Relaxed point defects in TaTiWC3 (Cmcm)

Each is one defect in a periodic cell, named by the atoms that it adds and removes. Nearby atoms may have rearranged, and its site needn't be the most stable one. Unless it was free, the lattice is the bulk crystal's, which may come from another functional.

Cu in place of one Ti atom (C48CuTa16Ti15W16), relaxed in r2SCAN:
96
Lattice="-9.1455 -5.2923 0 18.2909 0 0 9.1455 10.5845 10.3548" pbc="T T T"
Ta -9.078 -5.291 0.001
Ti -3.111 -5.291 0.001
Ti 6.091 -5.291 0.001
Ta -4.605 -2.688 0.01
Ti -1.515 -2.641 0
Ti 1.538 -2.605 0.003
Ti 7.631 -2.649 0.002
Cu 3.044 0.002 0.001
Ta 9.145 0.001 0.001
Ti 12.209 0.001 0.001
C -6.123 -3.489 1.298
C -3.031 -3.527 1.266
C -0.003 -3.53 1.279
C 3.025 -3.511 1.265
C 6.126 -3.523 1.266
C 9.159 -3.533 1.275
C -1.544 -0.875 1.265
C 1.545 -0.882 1.294
C 4.596 -0.898 1.302
C 7.602 -0.878 1.27
C 10.697 -0.869 1.268
C 13.721 -0.88 1.279
W -3.041 -1.754 2.59
Ta -0.014 -1.774 2.6
W 3.048 -1.754 2.587
W 6.127 -1.771 2.605
Ta 9.153 -1.765 2.59
W 12.188 -1.726 2.608
W 1.537 0.894 2.589
Ta 4.572 0.878 2.583
W 7.615 0.888 2.591
W 10.679 0.893 2.594
Ta 13.725 0.885 2.59
W 16.765 0.887 2.591
C -4.568 -0.876 3.909
C -1.553 -0.876 3.918
C 1.55 -0.877 3.913
C 4.582 -0.889 3.901
C 7.604 -0.876 3.918
C 10.696 -0.867 3.922
C 0.009 1.759 3.903
C 3.025 1.778 3.914
C 6.117 1.768 3.914
C 9.143 1.761 3.907
C 12.17 1.778 3.917
C 15.277 1.766 3.919
Ti -3.059 0.002 5.171
Ti 3.062 -0.001 5.171
Ta 9.147 0.002 5.173
Ti 1.515 2.648 5.178
Ta 4.574 2.648 5.178
Ti 7.632 2.648 5.178
Ti 10.66 2.648 5.178
Ta 13.721 2.648 5.178
Ti 16.783 2.648 5.178
Ta 9.147 5.293 5.184
Ti 15.232 5.293 5.186
Ti 21.353 5.296 5.185
C 3.025 3.517 6.443
C 6.117 3.527 6.442
C 12.17 3.517 6.44
C 15.277 3.529 6.437
C 7.604 6.171 6.439
C 10.696 6.162 6.435
C 13.723 6.172 6.448
C 16.738 6.172 6.438
C 19.84 6.173 6.444
C 9.143 3.534 6.45
C 18.3 3.536 6.453
C 22.873 6.184 6.455
W 12.188 7.022 7.748
W 1.537 4.401 7.767
Ta 4.572 4.417 7.774
W 7.615 4.407 7.766
W 10.679 4.402 7.763
Ta 13.725 4.41 7.767
W 16.765 4.408 7.766
W 15.25 7.05 7.767
W 21.338 7.049 7.77
W 6.127 7.066 7.752
Ta 9.153 7.061 7.766
Ta 18.277 7.069 7.756
C 4.596 6.193 9.054
C 7.602 6.173 9.087
C 10.697 6.165 9.088
C 13.721 6.175 9.078
C 16.747 6.17 9.092
C 19.836 6.177 9.062
C 9.159 8.828 9.082
C 12.168 8.785 9.058
C 15.26 8.822 9.09
C 18.288 8.825 9.078
C 21.316 8.807 9.091
C 24.417 8.818 9.091
Ta 13.685 7.984 10.346
Ti 19.829 7.901 10.354

Cu in place of one Ta atom (C48CuTa15Ti16W16), relaxed in r2SCAN:
96
Lattice="-9.1455 -5.2923 0 18.2909 0 0 9.1455 10.5845 10.3548" pbc="T T T"
Ta -4.573 -2.646 0
Ti -1.474 -2.558 0.009
Ti 1.474 -2.558 0.009
Ta 4.573 -2.646 0
Cu 0 0 0
Ti 2.987 0 0
Ti 6.092 0 0
Ta 9.145 0 0
Ti 12.199 0 0
Ti 15.304 0 0
C -6.132 -3.531 1.261
C -3.026 -3.522 1.269
C 0 -3.516 1.273
C 3.026 -3.522 1.269
C 6.132 -3.531 1.261
C 9.145 -3.549 1.29
C -1.562 -0.879 1.294
C 1.562 -0.879 1.294
C 4.579 -0.888 1.278
C 7.6 -0.876 1.268
C 10.69 -0.876 1.268
C 13.712 -0.888 1.278
W -3.068 -1.77 2.605
Ta 0 -1.759 2.575
W 3.068 -1.77 2.605
W 6.112 -1.756 2.591
Ta 9.145 -1.753 2.596
W 12.179 -1.756 2.591
W 1.529 0.882 2.575
Ta 4.571 0.874 2.59
W 7.614 0.894 2.593
W 10.677 0.894 2.593
Ta 13.72 0.874 2.59
W 16.761 0.882 2.575
C -4.582 -0.887 3.907
C -1.558 -0.879 3.91
C 1.558 -0.879 3.91
C 4.582 -0.887 3.907
C 7.598 -0.871 3.919
C 10.693 -0.871 3.919
C 0 1.761 3.896
C 3.014 1.767 3.913
C 6.117 1.765 3.918
C 9.145 1.769 3.905
C 12.174 1.765 3.918
C 15.277 1.767 3.913
Ta 0 -0.001 5.17
Ti 6.086 0 5.169
Ti 12.205 0 5.169
Ti 1.511 2.646 5.177
Ta 4.57 2.646 5.177
Ti 7.636 2.646 5.177
Ti 10.655 2.646 5.177
Ta 13.721 2.646 5.177
Ti 16.78 2.646 5.177
Ti 6.086 5.292 5.186
Ti 12.205 5.292 5.186
Ta 18.291 5.293 5.184
C 3.014 3.525 6.442
C 6.117 3.527 6.436
C 9.145 3.523 6.449
C 12.174 3.527 6.436
C 15.277 3.525 6.442
C 7.598 6.163 6.436
C 10.693 6.163 6.436
C 13.709 6.179 6.447
C 16.733 6.172 6.444
C 19.849 6.172 6.444
C 22.873 6.179 6.447
C 18.291 3.531 6.459
W 15.223 7.063 7.749
W 21.359 7.063 7.749
W 1.529 4.41 7.78
Ta 4.571 4.418 7.765
W 7.614 4.398 7.762
W 10.677 4.398 7.762
Ta 13.72 4.418 7.765
W 16.761 4.41 7.78
W 6.112 7.048 7.764
Ta 9.145 7.045 7.759
W 12.179 7.048 7.764
Ta 18.291 7.051 7.78
C 4.579 6.18 9.076
C 7.6 6.168 9.087
C 10.69 6.168 9.087
C 13.712 6.18 9.076
C 16.729 6.171 9.061
C 19.853 6.171 9.061
C 9.145 8.841 9.065
C 12.159 8.823 9.094
C 15.265 8.815 9.086
C 18.291 8.808 9.081
C 21.317 8.815 9.086
C 24.423 8.823 9.094
Ti 16.817 7.851 10.346
Ti 19.765 7.851 10.346

Cu in place of one W atom (C48CuTa16Ti16W15), relaxed in r2SCAN:
96
Lattice="-9.1455 -5.2923 0 18.2909 0 0 9.1455 10.5845 10.3548" pbc="T T T"
Ta -4.598 -2.638 0.056
Ti 10.683 -2.628 0.064
Ti 12.203 -0.027 0.065
C -6.121 -3.603 1.222
C 1.555 -0.893 1.25
C 13.793 -0.859 1.24
C 10.644 -0.838 1.239
C -3.028 -3.513 1.277
C -0.009 -3.525 1.264
C 3.024 -3.535 1.276
C 6.134 -3.519 1.253
C 9.167 -3.529 1.29
C -1.533 -0.867 1.252
C 4.578 -0.894 1.266
C 7.595 -0.869 1.254
Ta 0.004 -1.766 2.587
W 3.048 -1.763 2.588
W 6.108 -1.758 2.588
W -3.003 -1.735 2.583
Ta 9.148 -1.742 2.586
W 1.546 0.852 2.584
Ta 4.563 0.861 2.583
W 7.613 0.894 2.588
W 10.65 0.902 2.585
Ta 13.746 0.873 2.585
W 16.771 0.897 2.587
Cu 12.159 -1.725 2.866
C -4.51 -0.864 3.914
C -1.536 -0.868 3.921
C 1.555 -0.89 3.924
C 4.577 -0.891 3.908
C 7.595 -0.869 3.92
C 10.642 -0.834 3.933
C 3.019 1.708 3.927
C 0.018 1.763 3.887
C 6.119 1.778 3.899
C 9.137 1.768 3.911
C 12.169 1.761 3.901
C 15.277 1.773 3.922
Ti 12.201 -0.008 5.134
Ti 1.523 2.657 5.131
Ta 4.56 2.65 5.132
Ti 10.662 2.645 5.188
Ta 13.722 2.642 5.188
Ti 7.628 2.656 5.187
Ti 16.78 2.655 5.181
Ti 6.1 5.298 5.211
Ta 9.153 5.295 5.186
Ti 12.201 5.279 5.214
Ti 15.224 5.298 5.185
Ta 18.276 5.309 5.213
C 3.025 3.52 6.425
C 6.12 3.526 6.439
C 15.27 3.527 6.44
C 18.297 3.533 6.45
C 7.607 6.181 6.449
C 10.697 6.171 6.444
C 19.848 6.168 6.443
C 9.149 3.538 6.453
C 12.172 3.509 6.452
C 13.72 6.179 6.452
C 16.731 6.182 6.451
C 22.864 6.173 6.452
W 1.537 4.398 7.757
Ta 4.574 4.407 7.757
W 7.616 4.407 7.765
W 10.682 4.401 7.774
Ta 13.72 4.41 7.773
W 16.764 4.408 7.763
W 12.191 7.043 7.763
W 21.337 7.045 7.767
W 6.098 7.058 7.771
Ta 9.152 7.067 7.759
W 15.249 7.058 7.759
Ta 18.303 7.068 7.771
C 4.573 6.178 9.075
C 7.579 6.184 9.076
C 10.7 6.167 9.086
C 13.721 6.172 9.076
C 16.762 6.185 9.076
C 19.844 6.17 9.084
C 9.149 8.828 9.076
C 12.173 8.791 9.074
C 15.27 8.817 9.089
C 18.298 8.826 9.08
C 21.315 8.815 9.104
C 24.412 8.819 9.088
Ti 3.055 5.274 10.308
Ti 6.077 5.298 10.342
Ta 9.128 5.309 10.312
Ti 15.249 5.297 10.309
Ta 18.302 5.295 10.341
Ti 7.626 7.948 10.34
Ti 10.663 7.93 10.339
Ta 13.721 7.93 10.341
Ti 16.784 7.946 10.346

Cu in place of one C atom (C47CuTa16Ti16W16), relaxed in r2SCAN:
96
Lattice="-9.1455 -5.2923 0 18.2909 0 0 9.1455 10.5845 10.3548" pbc="T T T"
Ti -3.066 -5.283 0.001
Ti 3.066 -5.283 0.001
Ti -1.531 -2.672 0.003
Ti 1.531 -2.672 0.003
Ta -4.556 -2.647 0.005
Ta 4.556 -2.647 0.005
Ti 3.044 0.009 0.018
Ta 9.145 -0.022 0.022
Ti 15.247 0.009 0.018
C -6.099 -3.527 1.257
C -3.02 -3.525 1.265
C 0 -3.531 1.279
C 3.02 -3.525 1.265
C 6.099 -3.527 1.257
Cu 9.145 -3.529 1.332
C -1.562 -0.888 1.259
C 1.562 -0.888 1.259
C 4.58 -0.89 1.281
C 7.593 -0.867 1.262
C 10.698 -0.867 1.262
C 13.711 -0.89 1.281
W -3.052 -1.775 2.596
Ta 0 -1.766 2.576
W 3.052 -1.775 2.596
W 6.108 -1.768 2.589
W 12.183 -1.768 2.589
Ta 4.602 0.877 2.596
W 7.604 0.908 2.598
W 10.687 0.908 2.598
Ta 13.689 0.877 2.596
Ta 9.145 -1.601 2.668
W 1.702 0.823 2.651
W 16.589 0.823 2.651
C 0 1.76 3.773
C -4.585 -0.891 3.905
C -1.563 -0.904 3.931
C 1.563 -0.904 3.931
C 4.585 -0.891 3.905
C 7.585 -0.847 3.946
C 10.706 -0.847 3.946
C 3.066 1.775 3.945
C 6.126 1.772 3.931
C 9.145 1.776 3.908
C 12.165 1.772 3.931
C 15.224 1.775 3.945
Ta 0 0.015 5.133
Ti 1.507 2.643 5.153
Ta 4.566 2.644 5.186
Ta 13.725 2.644 5.186
Ti 16.784 2.643 5.153
Ti 7.624 2.665 5.183
Ti 10.667 2.665 5.183
Ti 6.081 5.296 5.188
Ti 12.21 5.296 5.188
Ti 15.239 5.295 5.186
Ta 18.291 5.31 5.208
Ti 21.342 5.295 5.186
C 3.016 3.518 6.439
C 6.122 3.527 6.447
C 12.169 3.527 6.447
C 15.275 3.518 6.439
C 18.291 3.522 6.444
C 7.602 6.174 6.429
C 10.689 6.174 6.429
C 9.145 3.549 6.451
C 13.718 6.175 6.461
C 16.737 6.176 6.453
C 19.844 6.176 6.453
C 22.864 6.175 6.461
W 1.534 4.392 7.76
Ta 4.561 4.417 7.769
W 7.612 4.411 7.763
W 10.679 4.411 7.763
Ta 13.73 4.417 7.769
W 16.757 4.392 7.76
W 6.107 7.05 7.764
Ta 9.145 7.042 7.758
W 12.184 7.05 7.764
W 15.241 7.052 7.766
Ta 18.291 7.059 7.774
W 21.341 7.052 7.766
C 4.577 6.174 9.082
C 7.598 6.169 9.089
C 10.693 6.169 9.089
C 13.714 6.174 9.082
C 16.732 6.157 9.083
C 19.85 6.157 9.083
C 9.145 8.789 9.058
C 12.168 8.813 9.09
C 15.24 8.831 9.074
C 18.291 8.831 9.073
C 21.341 8.831 9.074
C 24.414 8.813 9.09
Ti 16.676 7.984 10.226
Ti 19.905 7.984 10.226
Ta 9.145 10.46 10.244
